Relaxed structures: Pnma MgB4(001) on P63mc BeO(10-10)

1 cell of MgB4(001) on 2 of BeO(10-10), with [010] along [0001]; the film is strained by −0.2% and −1.7% in the plane and +1.2% along its normal. The learned potential PET-MAD placed the film on the substrate, for up to three pairs of terminations. DFT then relaxed up to 6 Å on each side of the interface, with the rest of the substrate held and the rest of the film rigid, and the same atoms of each slab alone.

The interface (48 B, 28 Be, 12 Mg and 28 O atoms), relaxed in r2SCAN+rVV10:
116
Lattice="0 4.3662 0 -5.3774 0 0 0 0 51.2" pbc="T T F"
O -2.69 2.743 6.756
O -0.001 2.743 6.756
Be -2.69 4.226 6.978
Be -0.002 4.226 6.978
Be -4.034 2.197 7.39
Be -1.345 2.197 7.39
O -4.035 0.538 7.455
O -1.346 0.538 7.455
O -4.034 2.722 9.048
O -1.345 2.722 9.048
Be -4.033 4.351 9.079
Be -1.344 4.351 9.079
O -2.689 0.537 9.806
O 0 0.537 9.806
Be -2.689 2.193 9.8
Be -0.001 2.193 9.8
Be -2.689 0 11.361
Be 0 0 11.361
O -2.689 2.716 11.361
O 0 2.716 11.361
O -4.033 0.533 12.137
O -1.344 0.533 12.137
Be -4.033 2.183 12.137
Be -1.344 2.183 12.137
Be -4.033 0 13.689
Be -1.344 0 13.689
O -4.033 2.716 13.689
O -1.344 2.716 13.689
O -2.689 0.533 14.466
O 0 0.533 14.466
Be -2.689 2.183 14.466
Be 0 2.183 14.466
Be -2.689 0 16.018
Be 0 0 16.018
O -2.689 2.716 16.018
O 0 2.716 16.018
O -4.033 0.533 16.794
O -1.344 0.533 16.794
Be -4.033 2.183 16.794
Be -1.344 2.183 16.794
O -4.022 2.721 18.343
O -1.34 2.715 18.347
Be -4.014 0.008 18.355
Be -1.348 0.002 18.35
O -5.373 0.539 19.09
O -2.674 0.535 19.142
Be -5.356 2.18 19.093
Be -2.695 2.176 19.114
Be -5.355 0.006 20.639
O -5.371 2.723 20.667
O -2.669 2.714 20.692
Be -2.68 0 20.799
Be -1.327 2.066 21.176
O -4.064 0.543 21.401
O -1.269 0.557 21.474
Be -4.018 2.151 21.504
Mg -5.086 0.318 23.23
B -3.769 2.522 23.521
B -2.151 2.523 23.877
B -2.99 1.145 24.205
B -2.983 3.906 24.18
B -1.464 3.373 25.149
B -1.47 1.672 25.155
Mg -4.641 2.511 25.648
B -2.464 0.338 25.783
B -0.672 0.338 25.788
B -3.37 0.331 27.246
B -5.176 0.333 27.295
Mg -1.903 2.534 27.374
B -4.157 1.681 27.9
B -4.16 3.352 27.902
B -0.211 1.171 28.875
B -0.217 3.866 28.874
Mg -2.489 0.356 29.412
B -4.544 2.508 29.466
B -0.979 2.514 29.558
B -3.668 2.514 30.959
Mg -5.177 0.353 31.104
B -1.855 2.508 31.05
B -2.902 1.172 31.644
B -2.908 3.866 31.644
B -1.473 1.69 32.616
B -1.464 3.361 32.615
B -2.515 0.353 33.208
Mg -4.578 2.521 33.153
B -0.704 0.346 33.299
B -3.392 0.344 34.701
B -5.205 0.354 34.792
Mg -1.887 2.512 34.846
B -4.162 1.689 35.383
B -4.154 3.361 35.384
B -0.211 1.171 36.358
B -0.217 3.866 36.357
Mg -2.489 0.356 36.894
B -4.544 2.508 36.949
B -0.979 2.514 37.04
B -3.668 2.514 38.442
B -1.855 2.508 38.533
Mg -5.177 0.353 38.586
B -2.902 1.172 39.127
B -2.908 3.866 39.127
B -1.47 1.681 40.099
B -1.47 3.354 40.096
Mg -4.575 2.536 40.63
B -2.511 0.332 40.701
B -0.701 0.334 40.785
B -5.186 0.331 42.25
B -3.372 0.334 42.21
Mg -1.905 2.521 42.322
B -4.161 1.671 42.876
B -4.157 3.364 42.877
B -0.248 1.149 43.875
B -0.247 3.885 43.879
B -4.755 2.516 44.222
Mg -2.43 0.342 44.505
B -1.088 2.516 44.459

The strained slab of Pnma MgB4(001) alone (48 B and 12 Mg atoms), relaxed in r2SCAN+rVV10:
60
Lattice="0 4.3662 0 -5.3774 0 0 0 0 34.56" pbc="T T F"
Mg -5.097 0.343 6.788
B -3.7 2.524 6.818
B -2.029 2.524 7.048
B -2.903 1.152 7.402
B -2.903 3.897 7.402
B -1.43 1.684 8.428
B -1.43 3.366 8.426
Mg -4.573 2.527 8.95
B -2.423 0.341 9.046
B -0.631 0.342 9.072
B -3.333 0.34 10.513
B -5.139 0.34 10.577
Mg -1.863 2.538 10.649
B -4.118 1.688 11.181
B -4.12 3.361 11.184
B -0.171 1.179 12.155
B -0.177 3.874 12.154
Mg -2.449 0.363 12.692
B -4.504 2.515 12.746
B -0.939 2.521 12.838
B -3.628 2.522 14.239
B -1.815 2.515 14.33
Mg -5.137 0.36 14.384
B -2.862 1.179 14.924
B -2.868 3.874 14.924
B -1.433 1.697 15.896
B -1.424 3.368 15.895
Mg -4.538 2.528 16.433
B -2.475 0.36 16.488
B -0.663 0.354 16.579
B -3.352 0.352 17.981
B -5.165 0.361 18.073
Mg -1.847 2.519 18.126
B -4.122 1.696 18.663
B -4.114 3.368 18.664
B -0.171 1.179 19.638
B -0.177 3.874 19.637
Mg -2.449 0.363 20.174
B -4.504 2.515 20.229
B -0.939 2.521 20.32
B -3.628 2.522 21.722
B -1.815 2.515 21.813
Mg -5.137 0.36 21.866
B -2.862 1.179 22.407
B -2.868 3.874 22.407
B -1.43 1.688 23.378
B -1.431 3.361 23.376
Mg -4.535 2.543 23.91
B -2.471 0.34 23.981
B -0.661 0.341 24.065
B -5.146 0.339 25.53
B -3.332 0.341 25.49
Mg -1.865 2.528 25.602
B -4.121 1.678 26.156
B -4.117 3.371 26.157
B -0.208 1.156 27.155
B -0.207 3.892 27.159
B -4.715 2.523 27.502
B -1.048 2.523 27.739
Mg -2.39 0.35 27.785

The interface (48 B, 28 Be, 12 Mg and 28 O atoms), relaxed in r2SCAN+rVV10:
116
Lattice="0 4.3662 0 -5.3774 0 0 0 0 51.2" pbc="T T F"
O -2.69 2.743 6.777
O -0.001 2.743 6.777
Be -2.69 4.226 7
Be -0.002 4.226 7
Be -4.034 2.197 7.411
Be -1.345 2.197 7.411
O -4.035 0.538 7.477
O -1.346 0.538 7.477
O -4.034 2.722 9.069
O -1.345 2.722 9.069
Be -4.033 4.351 9.1
Be -1.344 4.351 9.1
O -2.689 0.537 9.828
O 0 0.537 9.828
Be -2.689 2.193 9.821
Be -0.001 2.193 9.821
Be -2.689 0 11.382
Be 0 0 11.382
O -2.689 2.716 11.382
O 0 2.716 11.382
O -4.033 0.533 12.158
O -1.344 0.533 12.158
Be -4.033 2.183 12.158
Be -1.344 2.183 12.158
Be -4.033 0 13.711
Be -1.344 0 13.711
O -4.033 2.716 13.711
O -1.344 2.716 13.711
O -2.689 0.533 14.487
O 0 0.533 14.487
Be -2.689 2.183 14.487
Be 0 2.183 14.487
Be -2.689 0 16.039
Be 0 0 16.039
O -2.689 2.716 16.039
O 0 2.716 16.039
O -4.033 0.533 16.815
O -1.344 0.533 16.815
Be -4.033 2.183 16.815
Be -1.344 2.183 16.815
Be -4.029 0.001 18.371
O -4.02 2.716 18.365
O -1.335 2.714 18.365
Be -1.342 4.365 18.372
O -5.373 0.532 19.145
Be -5.357 2.179 19.125
Be -2.68 2.177 19.131
O -2.69 0.53 19.154
O -5.35 2.719 20.679
O -2.642 2.716 20.695
Be -2.678 4.361 20.735
Be -0.01 4.36 20.718
Be -1.293 2.08 21.326
O -1.35 0.518 21.467
O -4.048 0.584 21.461
Be -3.978 2.201 21.499
B -4.186 0.511 23.094
B -4.24 3.174 23.314
Mg -1.266 0.071 23.528
B -5.095 1.851 23.802
B -3.289 1.882 23.761
B -2.338 1.878 25.215
B -0.569 1.846 25.294
Mg -3.8 4.064 25.368
B -1.573 0.517 25.905
B -1.551 3.22 25.877
B -0.141 1.026 26.86
B -0.143 2.704 26.855
Mg -3.244 1.885 27.405
B -4.742 4.048 27.546
B -1.169 4.039 27.464
B -3.865 4.047 29.044
B -2.053 4.037 28.953
Mg -0.548 1.838 29.097
B -2.823 1.016 29.635
B -2.814 2.688 29.635
B -4.25 0.498 30.609
B -4.256 3.193 30.609
Mg -1.15 4.049 31.146
B -3.205 1.835 31.2
B -5.018 1.841 31.292
B -2.329 1.841 32.693
B -0.516 1.835 32.784
Mg -3.838 4.046 32.838
B -1.563 0.499 33.378
B -1.568 3.193 33.379
B -0.124 2.688 34.349
B -0.134 1.016 34.35
Mg -3.239 1.847 34.887
B -1.176 4.045 34.942
B -4.742 4.04 35.033
B -2.053 4.037 36.435
B -3.865 4.047 36.527
Mg -0.548 1.838 36.58
B -2.823 1.016 37.117
B -2.814 2.688 37.118
B -4.25 0.498 38.092
B -4.256 3.193 38.091
Mg -1.15 4.049 38.629
B -3.205 1.835 38.683
B -5.018 1.841 38.774
B -2.316 1.838 40.165
B -0.516 1.839 40.269
Mg -3.854 4.024 40.34
B -1.563 0.491 40.877
B -1.563 3.188 40.875
B -0.147 1.004 41.85
B -0.147 2.674 41.85
Mg -3.266 1.847 42.287
B -1.151 4.022 42.461
B -4.748 4.023 42.554
B -3.757 4.019 43.937
B -2.024 4.023 43.967
Mg -0.474 1.843 44.164
B -2.863 1.047 44.452
B -2.866 2.629 44.454

The strained slab of Pnma MgB4(001) alone (48 B and 12 Mg atoms), relaxed in r2SCAN+rVV10:
60
Lattice="0 4.3662 0 -5.3774 0 0 0 0 34.56" pbc="T T F"
B -4.217 0.38 6.77
B -4.223 3.147 6.771
Mg -1.083 3.954 6.917
B -5.091 1.764 7.075
B -3.354 1.762 7.32
B -2.266 1.766 8.647
B -0.498 1.765 8.684
Mg -3.668 3.949 8.849
B -1.459 0.412 9.301
B -1.459 3.119 9.3
B -0.051 0.927 10.266
B -0.052 2.602 10.267
Mg -3.159 1.771 10.832
B -1.068 3.946 10.881
B -4.655 3.948 10.969
B -1.96 3.941 12.369
Mg -0.455 1.742 12.514
B -3.772 3.951 12.461
B -2.73 0.92 13.051
B -2.721 2.592 13.052
B -4.156 0.402 14.026
B -4.162 3.097 14.025
B -3.112 1.739 14.617
Mg -1.056 3.953 14.563
B -4.924 1.745 14.708
B -2.236 1.745 16.11
B -0.423 1.739 16.201
Mg -3.745 3.95 16.255
B -1.47 0.403 16.795
B -1.475 3.097 16.795
B -0.041 0.92 17.767
B -0.031 2.592 17.766
Mg -3.146 1.751 18.304
B -1.083 3.949 18.359
B -4.649 3.943 18.45
B -1.96 3.941 19.852
B -3.772 3.951 19.943
Mg -0.455 1.742 19.996
B -2.73 0.92 20.534
B -2.721 2.592 20.535
B -4.156 0.402 21.509
B -4.162 3.097 21.508
Mg -1.056 3.953 22.045
B -3.112 1.739 22.099
B -4.924 1.745 22.191
B -2.223 1.742 23.582
B -0.423 1.743 23.686
Mg -3.761 3.929 23.757
B -1.47 0.395 24.294
B -1.47 3.092 24.292
B -0.054 0.908 25.267
B -0.054 2.578 25.267
Mg -3.173 1.75 25.704
B -1.058 3.926 25.877
B -4.655 3.927 25.971
B -3.664 3.923 27.354
B -1.931 3.927 27.384
Mg -0.381 1.747 27.581
B -2.77 0.951 27.869
B -2.773 2.533 27.871
